Relaxed structures: R-3c LaAlO3(10-14) on Fm-3m SrO(100)

2 cells of LaAlO3(10-14) on 6 of SrO(100), with [20-2-1] along [011]; the film is strained by +2.1% and −3.7% in the plane and +1.0% along its normal. The learned potential PET-MAD placed the film on the substrate, for up to three pairs of terminations. DFT then relaxed up to 6 Å on each side of the interface, with the rest of the substrate held and the rest of the film rigid, and the same atoms of each slab alone.

The interface (28 Al, 28 La, 126 O and 42 Sr atoms), relaxed in r2SCAN+rVV10:
224
Lattice="7.2816 0 0 0 10.9224 0 0 0 50.4" pbc="T T F"
Sr 0 0 7.165
Sr 3.64 0 7.165
O 1.819 1.816 7.236
O 5.46 1.816 7.236
Sr 0 3.641 7.165
Sr 3.64 3.641 7.165
O 1.819 5.457 7.236
O 5.46 5.457 7.236
Sr 0 7.282 7.165
Sr 3.64 7.282 7.165
O 1.819 9.098 7.236
O 5.46 9.098 7.236
O 3.639 0.001 9.716
O 7.28 0.001 9.716
Sr 1.821 1.822 9.715
Sr 5.462 1.822 9.715
O 3.639 3.642 9.716
O 7.28 3.642 9.716
Sr 1.821 5.463 9.715
Sr 5.462 5.463 9.715
O 3.639 7.283 9.716
O 7.28 7.283 9.716
Sr 1.821 9.104 9.715
Sr 5.462 9.104 9.715
Sr 0 0 12.296
Sr 3.641 0 12.296
O 1.82 1.82 12.296
O 5.461 1.82 12.296
Sr 0 3.641 12.296
Sr 3.641 3.641 12.296
O 1.82 5.461 12.296
O 5.461 5.461 12.296
Sr 0 7.282 12.296
Sr 3.641 7.282 12.296
O 1.82 9.102 12.296
O 5.461 9.102 12.296
O 0 0 14.871
O 3.641 0 14.871
Sr 1.82 1.82 14.871
Sr 5.461 1.82 14.871
O 0 3.641 14.871
O 3.641 3.641 14.871
Sr 1.82 5.461 14.871
Sr 5.461 5.461 14.871
O 0 7.282 14.871
O 3.641 7.282 14.871
Sr 1.82 9.102 14.871
Sr 5.461 9.102 14.871
Sr 0 0 17.445
Sr 3.641 0 17.445
O 1.82 1.82 17.445
O 5.461 1.82 17.445
Sr 0 3.641 17.445
Sr 3.641 3.641 17.445
O 1.82 5.461 17.445
O 5.461 5.461 17.445
Sr 0 7.282 17.445
Sr 3.641 7.282 17.445
O 1.82 9.102 17.445
O 5.461 9.102 17.445
O 0.001 0.011 19.969
O 3.642 0.011 19.97
Sr 1.822 1.8 20.009
Sr 5.461 1.801 20.014
Sr 1.821 5.48 20.044
Sr 5.461 5.481 20.021
Sr 1.821 9.108 19.967
Sr 5.462 9.108 19.972
O 3.645 3.708 20.063
O 7.279 3.708 20.057
O 0 7.223 20.081
O 3.643 7.222 20.079
O 1.824 9.119 22.319
O 5.46 9.115 22.327
O 1.823 1.781 22.455
O 5.461 1.776 22.469
Sr 0.008 3.514 22.63
Sr 3.635 3.515 22.643
Sr 0.003 10.859 22.57
Sr 3.64 10.857 22.57
Sr 0.008 7.501 22.703
Sr 3.635 7.496 22.702
O 1.823 5.563 23.158
O 5.459 5.622 23.239
O 0.007 9.63 24.948
O 0.008 3.884 24.969
O 3.635 3.89 24.997
O 3.638 9.62 24.973
La 1.818 5.212 25.529
La 5.465 5.213 25.543
O 1.817 7.721 25.694
O 5.468 7.824 25.831
O 1.82 2.105 25.933
O 5.465 2.204 25.976
Al 0.023 8.094 26.079
Al 3.622 8.079 26.088
La 1.822 10.606 26.127
La 5.467 10.598 26.114
Al 0.012 2.544 26.175
Al 3.633 2.533 26.186
O 3.656 6.461 27.139
O 7.268 6.503 27.195
O 3.683 0.974 27.323
O 7.24 1.008 27.365
O 0.097 3.671 27.544
O 3.535 9.135 27.535
O 0.109 9.177 27.498
O 3.556 3.631 27.589
Al 0.009 5.129 28.656
Al 3.635 5.139 28.652
O 5.461 5.067 28.721
La 5.475 7.789 28.737
O 5.461 10.425 28.714
La 1.817 2.4 28.808
La 5.471 2.459 28.778
O 1.823 5.306 28.81
La 1.816 7.779 28.802
Al 0.002 10.581 28.786
Al 3.641 10.591 28.786
O 1.822 10.742 28.788
O 3.752 6.58 29.994
O 7.157 1.015 30.117
O 3.768 1.082 30.051
O 0.077 3.768 30.114
O 7.17 6.514 30.062
O 0.094 9.216 30.107
O 3.564 3.834 30.181
O 3.547 9.286 30.177
O 1.818 2.226 31.434
Al -0.001 2.393 31.448
Al 3.64 2.394 31.448
La 1.818 5.142 31.447
La 5.459 5.109 31.45
O 1.818 7.687 31.434
Al -0.001 7.854 31.448
Al 3.64 7.855 31.448
La 1.818 10.603 31.447
La 5.459 10.57 31.45
O 5.462 2.56 31.46
O 5.462 8.021 31.46
O 3.736 0.978 32.743
O 0.115 3.811 32.745
O 3.736 6.439 32.743
O 0.115 9.272 32.745
O 7.179 1.077 32.847
O 3.52 3.704 32.849
O 7.179 6.538 32.847
O 3.52 9.166 32.849
La 1.811 2.378 34.145
La 5.452 2.411 34.143
O 5.452 4.957 34.13
Al 3.633 5.124 34.144
Al 7.274 5.125 34.144
La 1.811 7.839 34.145
La 5.452 7.872 34.143
O 5.452 10.418 34.13
Al 3.633 10.585 34.144
Al 7.274 10.586 34.144
O 1.815 5.291 34.156
O 1.815 10.752 34.156
O 3.749 1.081 35.441
O 0.088 3.709 35.439
O 3.749 6.542 35.441
O 0.088 9.17 35.439
O 7.154 0.974 35.545
O 3.531 3.808 35.543
O 7.154 6.435 35.545
O 3.531 9.269 35.543
O 1.804 2.226 36.826
Al 3.626 2.394 36.84
Al 7.267 2.393 36.84
La 1.804 5.142 36.839
La 5.445 5.109 36.841
O 1.804 7.687 36.826
Al 3.626 7.855 36.84
Al 7.267 7.854 36.84
La 1.804 10.603 36.839
La 5.445 10.57 36.841
O 5.449 2.56 36.851
O 5.449 8.021 36.851
O 0.08 3.824 38.11
O 0.08 9.286 38.11
O 3.718 1.022 38.176
O 7.175 1.082 38.24
O 3.534 3.759 38.174
O 3.718 6.483 38.176
O 7.175 6.543 38.24
O 3.534 9.22 38.174
La 1.805 2.351 39.498
La 5.433 2.378 39.534
Al 3.622 5.12 39.536
Al 7.269 5.13 39.536
O 1.804 5.265 39.522
La 1.805 7.812 39.498
La 5.433 7.839 39.534
Al 3.622 10.581 39.536
Al 7.269 10.591 39.536
O 1.804 10.726 39.522
O 5.446 5.031 39.555
O 5.446 10.492 39.555
O 0.057 3.667 40.73
O 0.057 9.128 40.73
O 3.552 3.696 40.766
O 3.552 9.157 40.766
O 7.231 1.024 40.994
O 3.663 1.05 40.95
O 3.663 6.511 40.95
O 7.231 6.485 40.994
Al 3.612 2.621 42.227
Al 7.277 2.605 42.211
Al 3.612 8.082 42.227
Al 7.277 8.067 42.211
La 1.804 5.147 42.251
La 5.44 5.132 42.274
La 1.804 10.608 42.251
La 5.44 10.593 42.274
O 5.44 2.268 42.423
O 5.44 7.73 42.423
O 1.808 2.187 42.465
O 1.808 7.648 42.465
O 7.271 4.14 43.242
O 7.271 9.601 43.242
O 3.615 4.151 43.27
O 3.615 9.612 43.27

The strained slab of R-3c LaAlO3(10-14) alone (28 Al, 28 La and 84 O atoms), relaxed in r2SCAN+rVV10:
140
Lattice="7.2816 0 0 0 10.9224 0 0 0 32" pbc="T T F"
O 0.011 4.159 6.865
O 3.638 4.151 6.898
O 0.011 9.62 6.865
O 3.638 9.612 6.898
O 1.819 2.209 7.681
O 5.469 2.31 7.742
O 1.819 7.669 7.681
O 5.469 7.772 7.743
La 5.469 5.16 7.834
La 5.469 10.621 7.834
Al 0.019 2.646 7.915
Al 3.629 2.63 7.932
La 1.822 5.17 7.861
Al 0.019 8.107 7.915
Al 3.629 8.091 7.932
La 1.822 10.631 7.861
O 3.68 1.044 9.129
O 3.68 6.506 9.129
O 7.247 1.073 9.174
O 7.247 6.534 9.174
O 0.099 3.723 9.37
O 3.55 3.686 9.411
O 3.549 9.148 9.411
O 0.099 9.184 9.37
La 1.818 2.374 10.636
La 5.473 2.398 10.593
O 5.462 5.037 10.556
Al 0.004 5.139 10.602
Al 3.641 5.151 10.602
O 1.824 5.305 10.628
La 1.818 7.835 10.636
La 5.473 7.86 10.593
O 5.462 10.498 10.556
Al 0.005 10.601 10.602
Al 3.641 10.612 10.602
O 1.824 10.767 10.629
O 3.759 1.109 11.891
O 3.759 6.57 11.891
O 7.167 1.042 11.957
O 0.087 3.781 11.965
O 3.556 3.85 12.033
O 7.167 6.503 11.957
O 0.087 9.242 11.965
O 3.556 9.312 12.033
O 1.819 2.244 13.291
Al 0.001 2.411 13.306
Al 3.642 2.412 13.306
O 5.464 2.578 13.317
La 5.46 5.127 13.307
La 1.819 5.16 13.305
O 1.819 7.705 13.291
Al 0.001 7.873 13.306
Al 3.642 7.873 13.306
O 5.464 8.039 13.317
La 1.819 10.621 13.305
La 5.46 10.588 13.307
O 3.737 0.996 14.6
O 0.116 3.829 14.602
O 3.737 6.457 14.6
O 0.116 9.29 14.602
O 7.181 1.095 14.705
O 3.522 3.723 14.707
O 7.181 6.557 14.705
O 3.522 9.184 14.707
La 1.812 2.396 16.003
La 5.453 2.429 16
O 5.453 4.975 15.987
Al 3.635 5.142 16.002
Al 7.275 5.143 16.001
O 1.816 5.309 16.013
La 1.812 7.857 16.003
La 5.453 7.89 16
O 5.453 10.436 15.987
Al 3.635 10.603 16.002
Al 7.275 10.604 16.001
O 1.816 10.77 16.013
O 3.75 1.099 17.298
O 0.09 3.727 17.296
O 3.75 6.56 17.298
O 0.09 9.188 17.296
O 7.155 0.992 17.402
O 3.533 3.826 17.401
O 7.155 6.453 17.402
O 3.533 9.287 17.401
O 1.805 2.244 18.683
Al 3.628 2.412 18.697
Al 7.269 2.411 18.697
O 5.45 2.578 18.709
La 5.446 5.127 18.698
La 1.805 5.16 18.696
O 1.805 7.705 18.683
Al 3.628 7.873 18.697
Al 7.269 7.873 18.697
O 5.45 8.039 18.709
La 1.805 10.621 18.696
La 5.446 10.588 18.698
O 3.719 1.04 20.034
O 0.082 3.842 19.967
O 3.535 3.777 20.031
O 3.719 6.501 20.034
O 3.535 9.239 20.031
O 0.082 9.304 19.967
O 7.176 1.1 20.097
O 7.176 6.561 20.097
La 1.807 2.369 21.355
La 5.434 2.396 21.391
O 5.447 5.049 21.412
Al 3.623 5.138 21.393
Al 7.27 5.148 21.393
O 1.806 5.283 21.379
La 1.807 7.83 21.355
La 5.434 7.857 21.391
O 5.447 10.51 21.412
Al 3.623 10.599 21.393
Al 7.27 10.609 21.393
O 1.806 10.744 21.379
O 0.058 3.685 22.588
O 3.554 3.714 22.623
O 0.058 9.146 22.588
O 3.554 9.175 22.623
O 3.664 1.068 22.808
O 3.664 6.529 22.808
O 7.232 1.042 22.852
O 7.232 6.503 22.852
Al 3.614 2.639 24.085
Al 7.278 2.623 24.068
La 5.441 5.15 24.131
La 1.806 5.165 24.108
Al 3.614 8.1 24.085
Al 7.278 8.085 24.068
La 1.806 10.627 24.108
La 5.441 10.611 24.131
O 1.81 2.205 24.322
O 5.441 2.287 24.28
O 1.81 7.666 24.322
O 5.441 7.748 24.28
O 3.617 4.169 25.127
O 7.272 4.158 25.099
O 3.617 9.63 25.127
O 7.272 9.619 25.099

The interface (28 Al, 28 La, 126 O and 42 Sr atoms), relaxed in r2SCAN+rVV10:
224
Lattice="7.2816 0 0 0 10.9224 0 0 0 50.4" pbc="T T F"
Sr 0 0 7.126
Sr 3.64 0 7.126
Sr 0 3.641 7.126
Sr 3.64 3.641 7.126
Sr 0 7.282 7.126
Sr 3.64 7.282 7.126
O 1.819 1.816 7.197
O 5.46 1.816 7.197
O 1.819 5.457 7.197
O 5.46 5.457 7.197
O 1.819 9.098 7.197
O 5.46 9.098 7.197
O 3.639 0.001 9.678
O 7.28 0.001 9.678
Sr 1.821 1.822 9.676
Sr 5.462 1.822 9.676
O 3.639 3.642 9.678
O 7.28 3.642 9.678
Sr 1.821 5.463 9.676
Sr 5.462 5.463 9.676
O 3.639 7.283 9.678
O 7.28 7.283 9.678
Sr 1.821 9.104 9.676
Sr 5.462 9.104 9.676
Sr 0 0 12.258
Sr 3.641 0 12.258
O 1.82 1.82 12.258
O 5.461 1.82 12.258
Sr 0 3.641 12.258
Sr 3.641 3.641 12.258
O 1.82 5.461 12.258
O 5.461 5.461 12.258
Sr 0 7.282 12.258
Sr 3.641 7.282 12.258
O 1.82 9.102 12.258
O 5.461 9.102 12.258
O 0 0 14.832
O 3.641 0 14.832
Sr 1.82 1.82 14.832
Sr 5.461 1.82 14.832
O 0 3.641 14.832
O 3.641 3.641 14.832
Sr 1.82 5.461 14.832
Sr 5.461 5.461 14.832
O 0 7.282 14.832
O 3.641 7.282 14.832
Sr 1.82 9.102 14.832
Sr 5.461 9.102 14.832
Sr 0 0 17.407
Sr 3.641 0 17.407
O 1.82 1.82 17.407
O 5.461 1.82 17.407
Sr 0 3.641 17.407
Sr 3.641 3.641 17.407
O 1.82 5.461 17.407
O 5.461 5.461 17.407
Sr 0 7.282 17.407
Sr 3.641 7.282 17.407
O 1.82 9.102 17.407
O 5.461 9.102 17.407
Sr 5.462 9.102 19.942
Sr 1.843 1.83 19.964
Sr 5.443 1.83 19.973
O 0.013 3.621 19.954
O 3.631 3.66 19.952
Sr 1.8 5.45 19.963
Sr 5.48 5.452 19.971
O 7.256 7.329 19.974
Sr 1.821 9.102 20.019
O 3.668 10.875 19.976
O 3.666 7.305 20.06
O 7.257 10.899 20.062
O 1.857 1.827 22.414
O 5.432 1.827 22.41
O 1.789 5.451 22.414
O 5.493 5.457 22.406
Sr 0.041 0.119 22.542
Sr 0.001 3.602 22.534
Sr 3.65 3.679 22.534
Sr 3.596 7.165 22.538
O 1.823 9.099 22.512
Sr 3.61 0.033 22.614
Sr 0.032 7.245 22.609
O 5.468 9.1 23.161
O 0.026 2.641 25.023
O 3.649 4.605 25.023
O 0.129 7.892 24.992
O 3.507 10.283 24.993
La 5.488 9.109 25.474
O 5.498 0.85 25.899
O 5.509 6.256 25.936
O 1.885 6.349 26.046
La 1.854 9.057 26.007
O 1.838 1.028 26.08
La 1.862 3.612 26.089
La 5.504 3.637 26.061
Al 3.668 0.713 26.172
Al 0.009 1.134 26.155
Al 3.692 6.113 26.153
Al 0.035 6.532 26.169
O 3.767 7.824 27.118
O 0.048 10.35 27.138
O 3.77 2.338 27.226
O 0.065 4.902 27.227
O 7.195 2.139 27.64
O 3.65 5.106 27.642
O 7.25 7.571 27.628
O 3.636 10.591 27.629
O 1.852 3.489 28.727
O 1.854 8.968 28.691
Al 0.013 9.072 28.715
Al 3.69 9.085 28.712
La 5.488 0.823 28.798
La 1.852 0.891 28.794
Al 0.022 3.607 28.795
Al 3.68 3.628 28.794
O 5.494 3.76 28.811
La 1.853 6.381 28.799
La 5.501 6.366 28.789
O 5.492 9.195 28.86
O 3.748 2.164 30.023
O 0.139 5.066 30.027
O 3.729 7.616 29.995
O 0.14 10.533 30.003
O 7.231 2.346 30.234
O 3.55 4.881 30.236
O 7.247 7.801 30.222
O 3.546 10.351 30.221
O 5.484 0.717 31.457
Al 0.025 0.884 31.471
Al 3.666 0.884 31.472
O 1.847 1.05 31.483
La 1.843 3.599 31.473
La 5.484 3.632 31.471
O 5.484 6.178 31.457
Al 0.025 6.345 31.471
Al 3.666 6.345 31.472
O 1.847 6.511 31.483
La 1.843 9.06 31.473
La 5.484 9.093 31.471
O 3.781 2.301 32.768
O 0.121 4.93 32.766
O 3.781 7.763 32.768
O 0.121 10.391 32.766
O 7.186 2.195 32.873
O 3.564 5.029 32.871
O 7.186 7.656 32.873
O 3.564 10.49 32.871
La 1.836 0.901 34.166
La 5.477 0.868 34.169
O 1.836 3.447 34.153
Al 0.018 3.614 34.167
Al 3.659 3.615 34.167
O 5.481 3.781 34.179
La 5.477 6.329 34.169
La 1.836 6.363 34.166
O 1.836 8.908 34.153
Al 0.018 9.075 34.167
Al 3.659 9.076 34.167
O 5.481 9.242 34.179
O 3.755 2.199 35.462
O 0.133 5.032 35.464
O 3.755 7.66 35.462
O 0.133 10.493 35.464
O 7.198 2.298 35.566
O 3.538 4.925 35.569
O 7.198 7.759 35.566
O 3.538 10.386 35.569
O 5.47 0.717 36.849
O 5.47 6.178 36.849
Al 0.011 0.884 36.863
Al 3.652 0.884 36.863
O 1.833 1.05 36.875
La 1.83 3.599 36.865
La 5.47 3.632 36.862
Al 0.011 6.345 36.863
Al 3.652 6.345 36.863
O 1.833 6.511 36.875
La 1.83 9.06 36.865
La 5.47 9.093 36.862
O 3.75 2.343 38.104
O 0.093 4.884 38.103
O 3.75 7.804 38.104
O 0.093 10.345 38.103
O 7.197 2.166 38.301
O 3.569 5.06 38.301
O 7.197 7.627 38.301
O 3.569 10.521 38.301
La 1.824 0.906 39.537
La 5.464 0.863 39.541
La 5.464 6.324 39.541
La 1.824 6.367 39.537
O 1.826 3.496 39.552
Al 0.006 3.616 39.56
Al 3.648 3.61 39.56
O 5.467 3.729 39.57
O 1.826 8.957 39.552
Al 0.006 9.077 39.56
Al 3.648 9.071 39.56
O 5.467 9.191 39.57
O 3.7 2.122 40.698
O 0.071 5.102 40.697
O 3.7 7.584 40.698
O 0.071 10.563 40.697
O 7.237 2.314 41.107
O 3.588 4.913 41.107
O 7.237 7.775 41.107
O 3.588 10.374 41.107
Al 0.009 0.641 42.211
Al 3.646 1.124 42.212
Al 0.009 6.102 42.211
Al 3.646 6.585 42.212
La 1.813 3.596 42.298
La 5.454 3.635 42.292
La 1.813 9.057 42.298
La 5.454 9.096 42.292
O 5.457 0.823 42.361
O 1.817 0.942 42.373
O 5.457 6.284 42.361
O 1.817 6.403 42.373
O 3.666 2.621 43.288
O 0.021 4.603 43.288
O 3.666 8.083 43.288
O 0.021 10.064 43.288

The strained slab of R-3c LaAlO3(10-14) alone (28 Al, 28 La and 84 O atoms), relaxed in r2SCAN+rVV10:
140
Lattice="7.2816 0 0 0 10.9224 0 0 0 32" pbc="T T F"
O 0.021 2.614 6.87
O 3.658 4.618 6.87
O 0.02 8.075 6.871
O 3.657 10.079 6.87
O 5.506 0.827 7.798
O 1.864 0.941 7.809
La 5.507 3.631 7.85
O 5.505 6.288 7.798
O 1.864 6.402 7.809
La 5.507 9.092 7.85
Al 3.676 0.643 7.945
Al 0.032 1.127 7.946
La 1.866 3.601 7.854
Al 3.676 6.104 7.945
Al 0.033 6.589 7.946
La 1.866 9.062 7.854
O 3.736 2.32 9.037
O 0.087 4.911 9.039
O 3.736 7.781 9.037
O 0.087 10.372 9.039
O 7.253 2.123 9.46
O 3.622 5.108 9.46
O 7.253 7.584 9.46
O 3.622 10.569 9.46
La 1.856 0.902 10.609
La 5.496 0.868 10.613
O 1.855 3.492 10.582
Al 0.034 3.609 10.6
Al 3.673 3.622 10.6
O 5.495 3.737 10.6
La 5.497 6.329 10.613
La 1.856 6.363 10.61
O 1.854 8.954 10.582
Al 0.033 9.07 10.6
Al 3.673 9.083 10.6
O 5.495 9.197 10.6
O 3.756 2.164 11.851
O 0.129 5.065 11.852
O 3.756 7.625 11.851
O 0.128 10.526 11.852
O 7.224 2.345 12.059
O 3.568 4.884 12.057
O 7.224 7.806 12.059
O 3.568 10.346 12.057
O 5.487 0.716 13.289
Al 0.028 0.883 13.304
Al 3.669 0.883 13.304
O 1.85 1.05 13.315
La 1.847 3.598 13.305
La 5.487 3.631 13.303
O 5.487 6.177 13.289
Al 0.028 6.345 13.304
Al 3.669 6.344 13.304
O 1.85 6.511 13.315
La 1.847 9.059 13.305
La 5.487 9.093 13.303
O 3.784 2.301 14.6
O 0.124 4.929 14.598
O 3.784 7.762 14.6
O 0.124 10.39 14.598
O 7.189 2.194 14.705
O 3.567 5.028 14.703
O 7.189 7.655 14.705
O 3.567 10.489 14.703
La 1.839 0.901 15.999
La 5.48 0.868 16.001
O 1.839 3.446 15.985
Al 0.021 3.614 16
Al 3.662 3.614 15.999
O 5.484 3.78 16.011
La 5.48 6.329 16.001
La 1.839 6.362 15.999
O 1.839 8.908 15.985
Al 0.021 9.075 16
Al 3.662 9.075 15.999
O 5.484 9.241 16.011
O 3.758 2.198 17.294
O 0.137 5.032 17.296
O 3.758 7.66 17.294
O 0.137 10.493 17.296
O 7.201 2.297 17.399
O 3.542 4.925 17.401
O 7.201 7.759 17.399
O 3.542 10.386 17.401
O 5.473 0.716 18.681
Al 0.014 0.883 18.695
Al 3.655 0.883 18.695
O 1.836 1.05 18.707
La 1.833 3.598 18.697
La 5.473 3.631 18.695
O 5.473 6.177 18.681
Al 0.014 6.345 18.695
Al 3.655 6.344 18.695
O 1.836 6.511 18.707
La 1.833 9.059 18.697
La 5.473 9.093 18.695
O 3.753 2.342 19.936
O 0.096 4.883 19.935
O 3.753 7.803 19.936
O 0.096 10.344 19.935
O 7.2 2.166 20.133
O 3.572 5.059 20.134
O 7.2 7.627 20.133
O 3.572 10.521 20.134
La 1.827 0.905 21.369
La 5.467 0.862 21.373
O 1.829 3.495 21.384
Al 0.009 3.616 21.393
Al 3.651 3.61 21.393
O 5.47 3.729 21.402
La 5.467 6.323 21.373
La 1.827 6.367 21.369
O 1.829 8.957 21.384
Al 0.009 9.077 21.393
Al 3.651 9.071 21.393
O 5.47 9.19 21.402
O 3.703 2.122 22.53
O 0.074 5.101 22.529
O 3.703 7.583 22.53
O 0.074 10.562 22.529
O 7.24 2.313 22.94
O 3.591 4.912 22.939
O 7.24 7.774 22.94
O 3.591 10.373 22.939
Al 0.012 0.64 24.043
Al 3.65 1.123 24.045
Al 0.012 6.101 24.043
Al 3.65 6.584 24.045
La 1.817 3.596 24.13
La 5.457 3.634 24.125
La 1.817 9.057 24.13
La 5.457 9.095 24.125
O 5.46 0.822 24.194
O 1.82 0.942 24.206
O 5.46 6.284 24.194
O 1.82 6.403 24.206
O 3.669 2.621 25.12
O 0.025 4.602 25.12
O 3.669 8.082 25.12
O 0.025 10.063 25.12

The interface (28 Al, 28 La, 126 O and 42 Sr atoms), relaxed in r2SCAN+rVV10:
224
Lattice="7.2816 0 0 0 10.9224 0 0 0 50.4" pbc="T T F"
Sr 0 0 7.116
Sr 3.64 0 7.116
Sr 0 3.641 7.116
Sr 3.64 3.641 7.116
Sr 0 7.282 7.116
Sr 3.64 7.282 7.116
O 1.819 1.816 7.187
O 5.46 1.816 7.187
O 1.819 5.457 7.187
O 5.46 5.457 7.187
O 1.819 9.098 7.187
O 5.46 9.098 7.187
O 3.639 0.001 9.667
O 7.28 0.001 9.667
Sr 1.821 1.822 9.666
Sr 5.462 1.822 9.666
O 3.639 3.642 9.667
O 7.28 3.642 9.667
Sr 1.821 5.463 9.666
Sr 5.462 5.463 9.666
O 3.639 7.283 9.667
O 7.28 7.283 9.667
Sr 1.821 9.104 9.666
Sr 5.462 9.104 9.666
Sr 0 0 12.247
Sr 3.641 0 12.247
O 1.82 1.82 12.247
O 5.461 1.82 12.247
Sr 0 3.641 12.247
Sr 3.641 3.641 12.247
O 1.82 5.461 12.247
O 5.461 5.461 12.247
Sr 0 7.282 12.247
Sr 3.641 7.282 12.247
O 1.82 9.102 12.247
O 5.461 9.102 12.247
O 0 0 14.822
O 3.641 0 14.822
Sr 1.82 1.82 14.822
Sr 5.461 1.82 14.822
O 0 3.641 14.822
O 3.641 3.641 14.822
Sr 1.82 5.461 14.822
Sr 5.461 5.461 14.822
O 0 7.282 14.822
O 3.641 7.282 14.822
Sr 1.82 9.102 14.822
Sr 5.461 9.102 14.822
Sr 0 0 17.396
Sr 3.641 0 17.396
O 1.82 1.82 17.396
O 5.461 1.82 17.396
Sr 0 3.641 17.396
Sr 3.641 3.641 17.396
O 1.82 5.461 17.396
O 5.461 5.461 17.396
Sr 0 7.282 17.396
Sr 3.641 7.282 17.396
O 1.82 9.102 17.396
O 5.461 9.102 17.396
O 3.653 0.021 19.946
Sr 1.823 5.462 19.929
O 7.271 10.905 19.942
Sr 1.802 1.812 19.964
Sr 5.484 1.811 19.955
O 0.029 3.689 19.967
Sr 5.462 5.461 20.005
O 3.615 7.236 19.963
O 0.028 7.258 20.048
Sr 1.84 9.113 19.961
Sr 5.441 9.114 19.953
O 3.617 3.665 20.05
O 1.792 1.82 22.4
O 5.498 1.814 22.408
O 1.852 9.108 22.397
O 5.433 9.11 22.403
Sr 3.636 0.04 22.527
Sr 3.689 3.526 22.533
O 5.462 5.463 22.489
Sr 7.242 7.397 22.523
Sr 0.004 10.885 22.528
Sr 7.251 3.61 22.605
Sr 3.677 7.319 22.6
O 1.829 5.468 23.162
O 3.64 0.999 25.017
O 7.151 4.304 24.983
O 3.788 6.676 24.986
O 7.264 9.982 25.017
La 1.803 5.501 25.464
O 1.781 2.669 25.92
O 1.787 8.17 25.889
O 5.401 2.758 26.039
La 5.434 5.462 26.024
La 1.784 0.046 26.068
La 5.426 0.02 26.095
Al 3.597 2.512 26.147
O 5.449 8.362 26.072
Al 7.279 8.47 26.147
Al 7.253 2.944 26.163
Al 3.619 8.034 26.163
O 7.225 1.328 27.247
O 3.522 4.209 27.154
O 7.229 6.778 27.175
O 3.51 9.65 27.25
O 3.639 1.497 27.621
O 0.048 3.995 27.604
O 3.659 6.983 27.609
O 0.104 9.485 27.617
O 5.433 5.364 28.7
Al 3.599 5.506 28.721
Al 7.277 5.467 28.723
O 5.436 10.81 28.726
Al 3.609 0.048 28.799
Al 7.268 0.001 28.801
O 1.793 0.179 28.819
La 1.793 2.779 28.791
La 5.437 2.788 28.803
La 1.801 8.153 28.797
La 5.441 8.216 28.796
O 1.796 5.612 28.87
O 7.141 1.422 30.083
O 3.554 4.071 30.056
O 7.141 6.891 30.062
O 3.536 9.544 30.081
O 3.749 1.342 30.186
O 0.046 4.156 30.171
O 3.75 6.81 30.173
O 0.062 9.623 30.183
La 1.799 0.04 31.475
La 5.44 0.006 31.477
O 1.799 2.585 31.461
Al 3.621 2.753 31.476
Al 7.262 2.752 31.476
O 5.444 2.919 31.487
La 1.799 5.501 31.475
La 5.44 5.468 31.477
O 1.799 8.046 31.461
Al 3.621 8.214 31.476
Al 7.262 8.213 31.476
O 5.444 8.38 31.487
O 3.717 1.337 32.77
O 0.096 4.17 32.772
O 3.717 6.798 32.77
O 0.096 9.631 32.772
O 7.16 1.436 32.875
O 3.501 4.063 32.877
O 7.16 6.897 32.875
O 3.501 9.525 32.877
Al 3.615 0.022 34.172
Al 7.255 0.022 34.171
O 1.796 0.188 34.183
La 1.792 2.737 34.173
La 5.433 2.77 34.17
O 5.433 5.316 34.157
Al 3.615 5.483 34.172
Al 7.255 5.484 34.171
O 1.796 5.649 34.183
La 1.792 8.198 34.173
La 5.433 8.231 34.17
O 5.433 10.777 34.157
O 3.73 1.44 35.468
O 0.07 4.068 35.466
O 3.73 6.901 35.468
O 0.07 9.529 35.466
O 7.135 1.333 35.573
O 3.513 4.167 35.571
O 7.135 6.794 35.573
O 3.513 9.628 35.571
La 1.785 0.04 36.866
La 5.426 0.006 36.869
O 1.785 2.585 36.853
Al 3.607 2.753 36.867
Al 7.248 2.752 36.867
O 5.43 2.919 36.879
La 1.785 5.501 36.866
La 5.426 5.468 36.869
O 1.785 8.046 36.853
Al 3.607 8.214 36.867
Al 7.248 8.213 36.867
O 5.43 8.38 36.879
O 7.16 1.341 38.159
O 3.503 4.159 38.16
O 7.16 6.803 38.159
O 3.503 9.62 38.16
O 3.697 1.419 38.25
O 0.071 4.083 38.252
O 3.697 6.88 38.25
O 0.071 9.545 38.252
La 1.782 2.736 39.548
La 5.423 2.771 39.544
La 1.782 8.197 39.548
La 5.423 8.232 39.544
Al 3.61 0.005 39.562
Al 7.252 0.037 39.563
O 1.793 0.153 39.574
O 5.433 5.349 39.556
Al 3.61 5.466 39.562
Al 7.252 5.498 39.563
O 1.793 5.614 39.574
O 5.433 10.81 39.556
O 7.177 1.498 40.725
O 3.548 4.003 40.724
O 7.177 6.96 40.725
O 3.548 9.464 40.724
O 3.683 1.335 41.089
O 0.033 4.167 41.09
O 3.683 6.796 41.089
O 0.033 9.629 41.09
Al 7.249 2.503 42.226
Al 3.611 2.999 42.227
Al 7.249 7.964 42.226
Al 3.611 8.46 42.227
La 1.804 0.045 42.293
La 5.443 0.001 42.297
La 1.804 5.506 42.293
La 5.443 5.462 42.297
O 1.803 2.679 42.378
O 5.443 2.822 42.392
O 1.803 8.14 42.378
O 5.443 8.284 42.392
O 7.23 0.999 43.299
O 3.585 4.5 43.3
O 7.23 6.46 43.299
O 3.585 9.961 43.3
